Relaxed structures: Pnma Co2Si(001) on Fm-3m Au(100)

4 cells of Co2Si(001) on 8 of Au(100), with [1-10] along [011]; the film is strained by +0.1% and −3.8% in the plane and +1.5% along its normal. The learned potential PET-MAD placed the film on the substrate, for up to three pairs of terminations. DFT then relaxed up to 6 Å on each side of the interface, with the rest of the substrate held and the rest of the film rigid, and the same atoms of each slab alone.

The interface (48 Au, 64 Co and 32 Si atoms), relaxed in r2SCAN+rVV10:
144
Lattice="-5.8147 0 0 -2.9074 -11.6294 0 0 0 38.4" pbc="T T F"
Au -7.266 -10.182 6.619
Au -4.358 -10.182 6.619
Au -7.266 -7.274 6.619
Au -4.358 -7.274 6.619
Au -4.358 -4.367 6.619
Au -1.451 -4.367 6.619
Au -4.358 -1.46 6.619
Au -1.451 -1.46 6.619
Au -5.814 -8.729 8.656
Au -2.906 -8.729 8.656
Au -5.814 -5.822 8.656
Au -2.906 -5.822 8.656
Au -5.814 -2.915 8.656
Au -2.906 -2.915 8.656
Au -5.814 -0.007 8.656
Au -2.906 -0.007 8.656
Au -7.262 -10.173 10.723
Au -4.354 -10.173 10.723
Au -7.262 -7.265 10.723
Au -4.354 -7.265 10.723
Au -4.354 -4.358 10.723
Au -1.447 -4.358 10.723
Au -4.354 -1.451 10.723
Au -1.447 -1.451 10.723
Au -5.855 -8.72 12.748
Au -2.922 -8.724 12.759
Au -5.831 -5.79 12.774
Au -2.893 -5.813 12.755
Au -5.765 -2.913 12.805
Au -2.832 -2.905 12.796
Au -5.787 -0.023 12.767
Au -2.894 -0.016 12.759
Au -4.391 -10.199 14.725
Au -7.331 -7.261 14.811
Au -4.456 -7.301 14.776
Au -4.252 -4.41 14.774
Au -4.224 -1.435 14.832
Au -7.3 -10.172 14.853
Au -1.287 -1.468 14.903
Au -1.432 -4.324 14.955
Au -5.652 -11.588 16.775
Au -3.136 -8.809 16.77
Au -5.313 -3.011 16.84
Au -3.057 -5.978 16.924
Au -5.872 -5.855 16.854
Au -8.523 -11.598 17.139
Au -6.068 -8.718 17.073
Au -2.333 -2.769 17.248
Co -4.52 -7.459 18.709
Co -6.807 -10.47 18.822
Co -2.39 -4.664 18.927
Co -6.114 -1.763 18.887
Si -4.297 -3.166 19.098
Si -2.131 -0.256 19.117
Si -2.839 -8.956 19.154
Si -6.471 -6.083 19.169
Co -3.031 -11.158 19.893
Co -6.626 -8.246 19.885
Co -4.455 -5.314 19.943
Co -2.309 -2.43 19.937
Co -4.822 -9.706 20.217
Co -4.112 -0.992 20.243
Co -2.619 -6.798 20.25
Co -6.269 -3.9 20.28
Si -4.588 -7.568 21.038
Si -6.771 -10.482 21.101
Si -6.043 -1.765 21.148
Si -2.401 -4.673 21.171
Co -2.708 -9.058 21.431
Co -4.166 -3.244 21.437
Co -1.991 -0.328 21.423
Co -6.335 -6.167 21.455
Co -8.377 -11.527 22.308
Co -6.179 -8.624 22.3
Co -4.016 -5.737 22.32
Co -1.838 -2.804 22.325
Si -4.306 -10.116 22.597
Si -2.121 -7.222 22.608
Si -5.755 -4.311 22.611
Si -3.582 -1.392 22.599
Co -6.249 -10.898 23.418
Co -4.069 -7.995 23.416
Co -1.885 -5.09 23.433
Co -5.52 -2.178 23.428
Co -8.068 -9.449 23.838
Co -5.887 -6.548 23.849
Co -3.709 -3.638 23.843
Co -1.529 -0.726 23.84
Si -8.292 -11.589 24.644
Si -6.112 -8.682 24.644
Si -3.931 -5.774 24.644
Si -1.751 -2.867 24.644
Co -4.371 -10.085 24.947
Co -2.191 -7.178 24.947
Co -5.825 -4.271 24.947
Co -3.644 -1.363 24.947
Co -6.715 -10.517 25.854
Co -4.535 -7.61 25.854
Co -2.354 -4.703 25.854
Co -5.988 -1.795 25.854
Si -2.794 -9.014 26.157
Si -6.428 -6.106 26.157
Si -4.248 -3.199 26.157
Si -2.067 -0.292 26.157
Co -3.029 -11.139 26.939
Co -6.663 -8.232 26.939
Co -4.483 -5.324 26.939
Co -2.303 -2.417 26.939
Co -4.848 -9.685 27.353
Co -2.668 -6.778 27.353
Co -6.302 -3.871 27.353
Co -4.122 -0.963 27.353
Si -6.774 -10.483 28.178
Si -4.594 -7.576 28.178
Si -2.413 -4.668 28.178
Si -6.048 -1.761 28.178
Co -2.705 -9.071 28.477
Co -6.339 -6.163 28.477
Co -4.159 -3.256 28.477
Co -1.978 -0.349 28.477
Co -8.371 -11.543 29.327
Co -6.191 -8.635 29.327
Co -4.01 -5.728 29.327
Co -1.829 -2.821 29.327
Si -4.328 -10.11 29.605
Si -2.148 -7.202 29.605
Si -5.782 -4.295 29.605
Si -3.602 -1.388 29.605
Co -6.258 -10.9 30.518
Co -4.077 -7.993 30.518
Co -1.897 -5.086 30.518
Co -5.531 -2.178 30.518
Co -8.062 -9.469 30.865
Co -5.881 -6.562 30.865
Co -3.701 -3.655 30.865
Co -1.52 -0.747 30.865
Si -6.03 -8.754 31.662
Si -3.85 -5.847 31.662
Si -1.669 -2.94 31.662
Si -5.303 -0.032 31.662
Co -4.261 -10.184 31.816
Co -2.081 -7.277 31.816
Co -5.715 -4.369 31.816
Co -3.534 -1.462 31.816

The strained slab of Pnma Co2Si(001) alone (64 Co and 32 Si atoms), relaxed in r2SCAN+rVV10:
96
Lattice="-5.8147 0 0 -2.9074 -11.6294 0 0 0 25.92" pbc="T T F"
Co -6.769 -10.47 6.484
Co -4.589 -7.563 6.484
Co -2.408 -4.655 6.484
Co -6.043 -1.748 6.484
Si -2.82 -8.997 6.646
Si -6.454 -6.09 6.646
Si -4.274 -3.182 6.646
Si -2.093 -0.275 6.646
Co -3.001 -11.159 7.47
Co -6.635 -8.252 7.47
Co -4.454 -5.344 7.47
Co -2.274 -2.437 7.47
Co -4.793 -9.733 7.774
Co -2.613 -6.826 7.774
Co -6.247 -3.919 7.774
Co -4.067 -1.011 7.774
Si -6.747 -10.5 8.701
Si -4.566 -7.593 8.701
Si -2.386 -4.685 8.701
Si -6.02 -1.778 8.701
Co -2.7 -9.073 8.996
Co -6.334 -6.165 8.996
Co -4.154 -3.258 8.995
Co -1.973 -0.35 8.996
Co -8.369 -11.538 9.873
Co -6.189 -8.63 9.873
Co -4.008 -5.723 9.873
Co -1.828 -2.816 9.873
Si -4.301 -10.127 10.152
Si -2.121 -7.22 10.152
Si -5.755 -4.312 10.152
Si -3.575 -1.405 10.152
Co -6.238 -10.91 10.986
Co -4.058 -8.003 10.986
Co -1.877 -5.096 10.986
Co -5.511 -2.188 10.986
Co -8.063 -9.461 11.402
Co -5.882 -6.554 11.402
Co -3.702 -3.646 11.402
Co -1.521 -0.739 11.402
Si -8.283 -11.601 12.203
Si -6.102 -8.694 12.203
Si -3.922 -5.786 12.203
Si -1.741 -2.879 12.203
Co -4.362 -10.097 12.505
Co -2.181 -7.19 12.505
Co -5.815 -4.283 12.505
Co -3.635 -1.375 12.505
Co -6.705 -10.529 13.413
Co -4.525 -7.622 13.413
Co -2.344 -4.715 13.413
Co -5.979 -1.807 13.413
Si -2.785 -9.025 13.715
Si -6.419 -6.118 13.715
Si -4.238 -3.211 13.715
Si -2.058 -0.303 13.715
Co -3.02 -11.151 14.498
Co -6.654 -8.244 14.498
Co -4.473 -5.336 14.498
Co -2.293 -2.429 14.498
Co -4.839 -9.697 14.912
Co -2.658 -6.79 14.912
Co -6.293 -3.883 14.912
Co -4.112 -0.975 14.912
Si -6.765 -10.495 15.737
Si -4.584 -7.588 15.737
Si -2.404 -4.68 15.737
Si -6.038 -1.773 15.737
Co -2.695 -9.083 16.036
Co -6.33 -6.175 16.036
Co -4.149 -3.268 16.036
Co -1.969 -0.361 16.036
Co -8.361 -11.555 16.886
Co -6.181 -8.647 16.886
Co -4 -5.74 16.886
Co -1.82 -2.833 16.886
Si -4.319 -10.122 17.164
Si -2.138 -7.214 17.164
Si -5.772 -4.307 17.164
Si -3.592 -1.4 17.164
Co -6.248 -10.912 18.077
Co -4.068 -8.005 18.077
Co -1.887 -5.098 18.077
Co -5.521 -2.19 18.077
Co -8.052 -9.481 18.424
Co -5.872 -6.574 18.424
Co -3.691 -3.667 18.424
Co -1.511 -0.759 18.424
Si -6.021 -8.766 19.221
Si -3.84 -5.859 19.221
Si -1.66 -2.952 19.221
Si -5.294 -0.044 19.221
Co -4.252 -10.196 19.375
Co -2.071 -7.288 19.375
Co -5.705 -4.381 19.375
Co -3.525 -1.474 19.375
